Relaxed structures: P-31m Ta2N(11-2-1) on P-6m2 NbN(10-10)

2 cells of Ta2N(11-2-1) on 12 of NbN(10-10), with [1-100] along [1-210]; the film is strained by +2.9% and −3.3% in the plane and +0.3% along its normal. The learned potential PET-MAD placed the film on the substrate, for up to three pairs of terminations. DFT then relaxed up to 6 Å on each side of the interface, with the rest of the substrate held and the rest of the film rigid, and the same atoms of each slab alone.

The interface (90 N, 60 Nb and 60 Ta atoms), relaxed in r2SCAN+rVV10:
210
Lattice="0 8.8442 0 -11.491 0 0 0 0 38.4" pbc="T T F"
Nb -8.619 2.946 7.593
Nb -5.746 2.946 7.593
Nb -2.873 2.946 7.593
Nb 0 2.946 7.593
Nb -8.619 5.895 7.593
Nb -5.746 5.895 7.593
Nb -2.873 5.895 7.593
Nb 0 5.895 7.593
Nb -8.619 8.843 7.593
Nb -5.746 8.843 7.593
Nb -2.873 8.843 7.593
Nb 0 8.843 7.593
N -10.057 1.471 8.435
N -7.184 1.471 8.435
N -4.311 1.471 8.435
N -1.439 1.471 8.435
N -10.057 4.419 8.435
N -7.184 4.419 8.435
N -4.311 4.419 8.435
N -1.439 4.419 8.435
N -10.057 7.367 8.435
N -7.184 7.367 8.435
N -4.311 7.367 8.435
N -1.439 7.367 8.435
Nb -8.62 1.473 10.119
Nb -5.747 1.473 10.119
Nb -2.874 1.473 10.119
Nb -0.001 1.473 10.119
Nb -8.62 4.421 10.119
Nb -5.747 4.421 10.119
Nb -2.874 4.421 10.119
Nb -0.001 4.421 10.119
Nb -8.62 7.369 10.119
Nb -5.747 7.369 10.119
Nb -2.874 7.369 10.119
Nb -0.001 7.369 10.119
N -10.057 2.947 10.98
N -7.185 2.947 10.98
N -4.312 2.947 10.98
N -1.439 2.947 10.98
N -10.057 5.895 10.98
N -7.185 5.895 10.98
N -4.312 5.895 10.98
N -1.439 5.895 10.98
N -10.057 8.843 10.98
N -7.185 8.843 10.98
N -4.312 8.843 10.98
N -1.439 8.843 10.98
Nb -8.618 0 12.684
Nb -5.746 0 12.684
Nb -2.873 0 12.684
Nb 0 0 12.684
Nb -8.618 2.948 12.684
Nb -5.746 2.948 12.684
Nb -2.873 2.948 12.684
Nb 0 2.948 12.684
Nb -8.618 5.896 12.684
Nb -5.746 5.896 12.684
Nb -2.873 5.896 12.684
Nb 0 5.896 12.684
N -10.055 1.474 13.535
N -7.182 1.474 13.535
N -4.309 1.474 13.535
N -1.436 1.474 13.535
N -10.055 4.422 13.535
N -7.182 4.422 13.535
N -4.309 4.422 13.535
N -1.436 4.422 13.535
N -10.055 7.37 13.535
N -7.182 7.37 13.535
N -4.309 7.37 13.535
N -1.436 7.37 13.535
Nb -5.744 1.476 15.239
Nb -2.871 1.472 15.216
Nb 0 1.476 15.233
Nb -5.744 4.422 15.239
Nb -2.872 4.422 15.218
Nb -0.001 4.422 15.235
Nb -5.744 7.368 15.239
Nb -2.871 7.372 15.216
Nb 0 7.368 15.233
Nb -8.617 1.478 15.25
Nb -8.616 4.422 15.257
Nb -8.617 7.366 15.25
N -10.062 0 16.093
N -7.173 0 16.097
N -4.297 0 16.071
N -1.444 0 16.056
N -4.293 2.947 16.072
N -1.447 2.948 16.059
N -10.064 2.954 16.107
N -7.172 2.954 16.108
N -10.064 5.89 16.107
N -7.172 5.89 16.108
N -4.293 5.897 16.072
N -1.447 5.896 16.059
Nb -2.877 2.944 17.745
Nb -2.877 5.901 17.745
Nb -8.629 0 17.788
Nb -5.708 0 17.79
Nb -2.868 0 17.76
Nb -0.019 0 17.782
Nb -8.625 2.95 17.823
Nb -5.712 2.954 17.802
Nb -0.02 2.952 17.794
Nb -8.625 5.894 17.823
Nb -5.712 5.89 17.803
Nb -0.02 5.892 17.794
N -1.455 1.478 18.377
N -1.469 4.422 18.378
N -1.455 7.366 18.377
N -4.285 1.47 18.476
N -4.278 4.422 18.464
N -4.286 7.373 18.476
N -10.077 1.485 18.649
N -7.158 1.47 18.608
N -10.077 7.359 18.649
N -7.158 7.375 18.608
N -7.186 4.422 18.707
N -10.084 4.422 18.787
Ta -7.13 0 20.334
Ta -7.164 2.897 20.347
Ta -7.164 5.947 20.347
Ta -10.049 0 20.426
Ta -1.265 1.494 20.38
N -2.855 2.914 20.437
Ta -1.319 4.422 20.399
N -2.854 5.929 20.437
Ta -1.266 7.351 20.38
Ta -4.471 1.479 20.528
Ta -10.074 2.912 20.503
Ta -10.075 5.931 20.503
Ta -4.471 7.364 20.528
Ta -4.401 4.422 20.567
N -8.592 1.447 20.788
N -8.592 7.397 20.788
N -6.328 4.422 21.578
N -0.691 0 21.718
Ta -2.662 2.942 22.644
Ta -8.357 4.422 22.649
Ta -2.661 5.902 22.645
Ta -2.621 -0.001 22.687
N -4.203 1.438 22.798
Ta -8.369 1.485 22.768
N -9.945 2.977 22.754
N -9.945 5.867 22.754
Ta -8.37 7.359 22.767
N -4.203 7.405 22.8
Ta -5.743 0 22.982
Ta -11.443 1.467 23.013
Ta -5.728 2.93 22.968
Ta -11.486 4.421 22.954
Ta -5.727 5.911 22.968
Ta -11.443 7.376 23.014
N -1.939 4.421 23.994
N -7.696 8.843 24.06
Ta -9.651 0 25.046
Ta -3.919 1.486 24.977
Ta -9.681 2.962 24.98
Ta -3.899 4.421 24.989
Ta -9.681 5.882 24.978
Ta -3.92 7.359 24.979
N -5.474 2.966 25.123
N -5.474 5.876 25.123
N -11.22 7.385 25.149
N -11.22 1.457 25.15
Ta -7.012 1.47 25.346
Ta -1.266 2.947 25.345
Ta -7.049 4.418 25.337
Ta -1.266 5.892 25.346
Ta -7.011 7.369 25.345
Ta -1.303 8.84 25.337
N -3.221 0.003 26.321
N -8.967 4.425 26.321
Ta -5.126 0.001 27.338
Ta -10.956 1.482 27.299
Ta -5.209 2.942 27.299
Ta -10.872 4.423 27.338
Ta -5.211 5.904 27.299
Ta -10.954 7.365 27.299
N -6.722 1.452 27.51
N -0.977 2.974 27.511
N -0.977 5.875 27.51
N -6.723 7.396 27.511
Ta -8.301 -0.001 27.713
Ta -2.505 1.469 27.671
Ta -8.252 2.95 27.669
Ta -2.555 4.421 27.713
Ta -8.251 5.891 27.671
Ta -2.507 7.372 27.669
N -10.305 0.001 28.613
N -4.559 4.423 28.613
Ta -0.797 0.002 29.549
Ta -6.542 4.424 29.549
Ta -6.495 1.48 29.667
Ta -0.757 2.947 29.671
Ta -0.749 5.902 29.667
Ta -6.502 7.369 29.671
Ta -9.575 1.498 29.849
Ta -3.836 2.922 29.849
Ta -3.83 5.92 29.849
Ta -9.581 7.344 29.849
N -2.313 1.478 29.993
N -8.052 2.944 29.99
Ta -9.656 4.417 29.958
N -8.058 5.9 29.993
N -2.306 7.366 29.99
Ta -3.911 8.839 29.958
N -11.469 4.42 30.789
N -5.724 8.842 30.789

The strained slab of P-31m Ta2N(11-2-1) alone (30 N and 60 Ta atoms), relaxed in r2SCAN+rVV10:
90
Lattice="0 8.8442 0 -11.491 0 0 0 0 24" pbc="T T F"
N -8.545 1.49 6.736
N -2.799 2.92 6.736
N -2.799 5.912 6.737
N -8.544 7.342 6.736
Ta -1.234 1.542 6.924
Ta -6.98 2.869 6.923
Ta -1.209 4.417 6.927
Ta -6.979 5.964 6.924
Ta -1.234 7.291 6.923
Ta -6.954 8.839 6.927
Ta -4.364 1.469 7.147
Ta -10.11 2.941 7.148
Ta -10.11 5.891 7.147
Ta -4.364 7.363 7.148
Ta -4.258 4.416 7.179
Ta -10.004 8.838 7.179
N -6.249 4.416 8.089
N -0.504 8.838 8.089
Ta -8.349 1.462 9.08
Ta -2.604 2.947 9.08
Ta -8.248 4.416 9.11
Ta -2.604 5.884 9.08
Ta -8.35 7.369 9.08
Ta -2.502 8.838 9.11
N -4.121 1.413 9.244
N -9.866 2.996 9.245
N -9.866 5.835 9.244
N -4.12 7.419 9.245
Ta -11.374 1.468 9.467
Ta -5.63 2.94 9.467
Ta -11.453 4.415 9.466
Ta -5.629 5.89 9.467
Ta -11.375 7.362 9.467
Ta -5.708 8.837 9.466
N -1.9 4.415 10.433
N -7.646 8.837 10.433
Ta -3.842 1.467 11.413
Ta -9.588 2.943 11.414
Ta -3.833 4.416 11.44
Ta -9.587 5.889 11.413
Ta -3.842 7.365 11.414
Ta -9.579 8.838 11.44
N -11.148 1.452 11.599
N -5.403 2.956 11.598
N -5.403 5.874 11.599
N -11.148 7.378 11.598
Ta -6.95 1.464 11.783
Ta -1.205 2.94 11.782
Ta -6.987 4.412 11.773
Ta -1.205 5.886 11.783
Ta -6.95 7.362 11.782
Ta -1.242 8.834 11.773
N -8.905 4.418 12.757
N -3.16 8.841 12.757
Ta -10.895 1.476 13.736
Ta -5.147 2.936 13.735
Ta -5.149 5.898 13.736
Ta -10.893 7.358 13.735
Ta -10.81 4.417 13.774
Ta -5.065 8.839 13.774
N -6.661 1.446 13.947
N -0.916 2.968 13.947
N -0.916 5.868 13.947
N -6.661 7.39 13.947
Ta -2.444 1.463 14.108
Ta -8.191 2.944 14.106
Ta -2.494 4.415 14.149
Ta -8.189 5.885 14.108
Ta -2.446 7.366 14.106
Ta -8.239 8.837 14.149
N -4.498 4.417 15.05
N -10.243 8.839 15.05
Ta -6.481 4.418 15.986
Ta -0.736 8.84 15.986
Ta -6.434 1.474 16.104
Ta -0.696 2.94 16.107
Ta -0.688 5.896 16.104
Ta -6.441 7.362 16.107
Ta -9.514 1.492 16.286
Ta -3.774 2.915 16.285
Ta -3.769 5.914 16.286
Ta -9.52 7.337 16.285
N -2.252 1.471 16.43
N -7.99 2.938 16.427
Ta -9.595 4.411 16.394
N -7.997 5.893 16.43
N -2.245 7.36 16.427
Ta -3.85 8.833 16.394
N -11.408 4.413 17.226
N -5.663 8.835 17.226

The interface (90 N, 60 Nb and 60 Ta atoms), relaxed in r2SCAN+rVV10:
210
Lattice="0 8.8442 0 -11.491 0 0 0 0 35.84" pbc="T T F"
Nb -8.619 2.946 6.671
Nb -5.746 2.946 6.671
Nb -2.873 2.946 6.671
Nb 0 2.946 6.671
Nb -8.619 5.895 6.671
Nb -5.746 5.895 6.671
Nb -2.873 5.895 6.671
Nb 0 5.895 6.671
Nb -8.619 8.843 6.671
Nb -5.746 8.843 6.671
Nb -2.873 8.843 6.671
Nb 0 8.843 6.671
N -10.057 1.471 7.513
N -7.184 1.471 7.513
N -4.311 1.471 7.513
N -1.439 1.471 7.513
N -10.057 4.419 7.513
N -7.184 4.419 7.513
N -4.311 4.419 7.513
N -1.439 4.419 7.513
N -10.057 7.367 7.513
N -7.184 7.367 7.513
N -4.311 7.367 7.513
N -1.439 7.367 7.513
Nb -8.62 1.473 9.197
Nb -5.747 1.473 9.197
Nb -2.874 1.473 9.197
Nb -0.001 1.473 9.197
Nb -8.62 4.421 9.197
Nb -5.747 4.421 9.197
Nb -2.874 4.421 9.197
Nb -0.001 4.421 9.197
Nb -8.62 7.369 9.197
Nb -5.747 7.369 9.197
Nb -2.874 7.369 9.197
Nb -0.001 7.369 9.197
N -10.057 2.947 10.058
N -7.185 2.947 10.058
N -4.312 2.947 10.058
N -1.439 2.947 10.058
N -10.057 5.895 10.058
N -7.185 5.895 10.058
N -4.312 5.895 10.058
N -1.439 5.895 10.058
N -10.057 8.843 10.058
N -7.185 8.843 10.058
N -4.312 8.843 10.058
N -1.439 8.843 10.058
Nb -8.618 0 11.762
Nb -5.746 0 11.762
Nb -2.873 0 11.762
Nb 0 0 11.762
Nb -8.618 2.948 11.762
Nb -5.746 2.948 11.762
Nb -2.873 2.948 11.762
Nb 0 2.948 11.762
Nb -8.618 5.896 11.762
Nb -5.746 5.896 11.762
Nb -2.873 5.896 11.762
Nb 0 5.896 11.762
N -10.055 1.474 12.613
N -7.182 1.474 12.613
N -4.309 1.474 12.613
N -1.436 1.474 12.613
N -10.055 4.422 12.613
N -7.182 4.422 12.613
N -4.309 4.422 12.613
N -1.436 4.422 12.613
N -10.055 7.37 12.613
N -7.182 7.37 12.613
N -4.309 7.37 12.613
N -1.436 7.37 12.613
Nb -8.619 1.472 14.294
Nb -5.746 1.474 14.312
Nb -2.872 1.476 14.332
Nb -0.001 1.479 14.323
Nb -11.489 4.422 14.325
Nb -8.619 4.422 14.293
Nb -5.746 4.422 14.309
Nb -2.869 4.422 14.333
Nb -8.619 7.372 14.294
Nb -5.746 7.371 14.312
Nb -2.872 7.368 14.332
Nb -0.001 7.365 14.323
N -7.191 0 15.138
N -7.191 2.947 15.132
N -7.191 5.897 15.132
N -10.052 0 15.158
N -4.314 0 15.183
N -1.436 0 15.191
N -4.318 2.949 15.179
N -10.042 2.951 15.15
N -1.421 2.954 15.191
N -10.042 5.893 15.15
N -4.318 5.895 15.179
N -1.421 5.89 15.191
Nb -8.608 0 16.845
Nb -8.622 2.948 16.817
Nb -8.622 5.896 16.817
Nb -11.444 0 16.873
Nb -5.769 0 16.871
Nb -2.88 0 16.889
Nb -11.453 2.949 16.909
Nb -5.768 2.955 16.86
Nb -2.876 2.953 16.893
Nb -11.453 5.895 16.909
Nb -5.768 5.889 16.86
Nb -2.876 5.892 16.893
N -9.979 1.525 17.535
N -7.2 1.482 17.468
N -7.218 4.422 17.473
N -9.979 7.319 17.535
N -7.2 7.362 17.468
N -10.034 4.422 17.58
N -4.34 1.481 17.737
N -1.443 1.522 17.702
N -1.443 7.323 17.703
N -4.34 7.363 17.737
N -4.327 4.422 17.785
N -1.445 4.422 17.814
N -11.14 0 18.926
Ta -4.345 0 19.53
Ta -1.47 0 19.518
Ta -7.075 1.44 19.483
Ta -4.349 2.893 19.504
Ta -1.477 2.923 19.462
Ta -7.164 4.422 19.502
Ta -1.477 5.921 19.462
Ta -4.349 5.95 19.503
Ta -7.076 7.405 19.482
N -8.633 2.926 19.573
N -8.633 5.918 19.573
Ta -10.168 1.529 19.748
Ta -10.197 4.422 19.714
Ta -10.168 7.315 19.748
N -2.896 1.455 19.926
N -2.896 7.389 19.926
N -5.392 4.422 20.243
N -0.624 4.422 20.722
N -6.471 0 20.872
Ta -8.396 0 21.836
Ta -8.415 2.937 21.807
Ta -2.633 4.422 21.846
Ta -8.413 5.907 21.806
Ta -2.649 1.478 21.916
Ta -2.651 7.365 21.916
N -9.972 1.451 21.989
N -4.2 2.954 21.958
N -4.202 5.89 21.959
N -9.971 7.392 21.99
Ta -0.006 2.939 22.128
Ta -0.005 5.903 22.129
Ta -5.724 1.473 22.165
Ta -5.726 7.37 22.164
Ta -0.02 8.843 22.177
Ta -5.766 4.421 22.259
N -7.728 4.42 23.179
N -1.965 8.842 23.22
Ta -9.701 1.475 24.147
Ta -3.948 2.948 24.147
Ta -3.955 5.897 24.147
Ta -9.693 7.37 24.147
Ta -3.913 0.002 24.159
Ta -9.658 4.424 24.159
N -5.494 1.46 24.332
N -11.239 2.963 24.332
N -11.24 5.882 24.332
N -5.493 7.386 24.332
Ta -1.289 1.468 24.517
Ta -7.034 2.944 24.516
Ta -1.326 4.415 24.507
Ta -7.035 5.89 24.517
Ta -1.289 7.366 24.516
Ta -7.072 8.838 24.507
N -8.987 0 25.491
N -3.241 4.423 25.491
Ta -5.238 1.468 26.466
Ta -10.983 2.952 26.466
Ta -5.165 4.42 26.468
Ta -10.984 5.891 26.466
Ta -5.237 7.374 26.466
Ta -10.91 8.842 26.468
N -1.011 1.439 26.7
N -6.758 2.982 26.701
N -6.757 5.861 26.7
N -1.012 7.404 26.701
Ta -8.292 1.478 26.842
Ta -2.547 2.938 26.838
Ta -2.546 5.9 26.842
Ta -8.293 7.361 26.838
Ta -8.368 4.419 26.853
Ta -2.622 8.841 26.853
N -4.593 0 27.808
N -10.338 4.422 27.808
Ta -0.85 4.421 28.72
Ta -6.596 8.843 28.72
Ta -0.759 1.489 28.788
Ta -6.505 2.931 28.792
Ta -6.505 5.912 28.788
Ta -0.759 7.354 28.792
Ta -3.902 4.415 28.974
Ta -9.648 8.837 28.974
Ta -3.91 1.493 29.097
Ta -9.658 2.926 29.095
N -2.362 2.917 29.148
Ta -9.655 5.915 29.097
N -8.108 7.339 29.148
Ta -3.913 7.348 29.095
N -8.112 1.504 29.151
N -2.366 5.926 29.151

The strained slab of P-31m Ta2N(11-2-1) alone (30 N and 60 Ta atoms), relaxed in r2SCAN+rVV10:
90
Lattice="0 8.8442 0 -11.491 0 0 0 0 24" pbc="T T F"
N -10.857 0.001 6.742
N -5.111 4.423 6.742
Ta -1.217 0.002 7.599
N -2.837 1.489 7.559
N -8.583 2.936 7.558
Ta -6.963 4.425 7.599
N -8.583 5.911 7.559
N -2.837 7.359 7.558
Ta -7.006 1.569 7.8
Ta -1.26 2.858 7.799
Ta -1.26 5.991 7.8
Ta -7.006 7.28 7.799
Ta -10.151 1.473 7.876
Ta -4.405 2.952 7.877
Ta -4.405 5.895 7.876
Ta -10.15 7.374 7.877
Ta -4.294 0.002 7.986
Ta -10.039 4.424 7.986
N -6.282 0.002 8.935
N -0.536 4.424 8.935
Ta -8.291 0.002 9.895
Ta -2.646 1.458 9.883
Ta -8.394 2.967 9.883
Ta -2.545 4.424 9.895
Ta -8.392 5.88 9.883
Ta -2.649 7.389 9.884
N -9.895 1.425 10.038
N -4.148 2.999 10.038
N -4.15 5.847 10.038
N -9.893 7.421 10.038
Ta -11.481 0 10.203
Ta -5.736 4.422 10.203
Ta -5.631 1.468 10.277
Ta -11.379 2.954 10.276
Ta -11.377 5.89 10.277
Ta -5.633 7.377 10.276
N -7.655 4.421 11.237
N -1.91 8.843 11.237
Ta -3.834 0.003 12.229
Ta -9.622 1.476 12.217
Ta -3.869 2.949 12.216
Ta -9.579 4.425 12.229
Ta -3.876 5.898 12.217
Ta -9.614 7.371 12.216
N -5.415 1.461 12.402
N -11.16 2.965 12.402
N -11.161 5.883 12.402
N -5.414 7.387 12.402
Ta -1.21 1.469 12.586
Ta -6.955 2.945 12.586
Ta -1.247 4.417 12.577
Ta -6.956 5.891 12.586
Ta -1.21 7.367 12.586
Ta -6.993 8.839 12.577
N -8.908 0.002 13.56
N -3.162 4.424 13.56
Ta -5.159 1.47 14.536
Ta -10.904 2.953 14.536
Ta -5.086 4.421 14.538
Ta -10.905 5.892 14.536
Ta -5.158 7.376 14.536
Ta -10.832 8.843 14.538
N -0.932 1.44 14.77
N -6.679 2.983 14.771
N -6.678 5.862 14.77
N -0.933 7.405 14.771
Ta -8.213 1.479 14.912
Ta -2.469 2.94 14.908
Ta -8.289 4.42 14.923
Ta -2.467 5.902 14.912
Ta -8.214 7.362 14.908
Ta -2.543 8.842 14.923
N -4.514 0.001 15.878
N -10.259 4.423 15.878
Ta -6.517 0 16.79
Ta -0.771 4.422 16.79
Ta -0.68 1.491 16.858
Ta -6.426 2.933 16.862
Ta -6.426 5.913 16.858
Ta -0.68 7.355 16.862
Ta -3.823 4.417 17.044
Ta -9.569 8.839 17.044
N -8.033 1.505 17.221
Ta -3.831 1.494 17.167
Ta -9.579 2.927 17.165
N -2.283 2.918 17.218
Ta -9.577 5.916 17.167
N -2.288 5.927 17.221
N -8.029 7.34 17.218
Ta -3.834 7.349 17.165
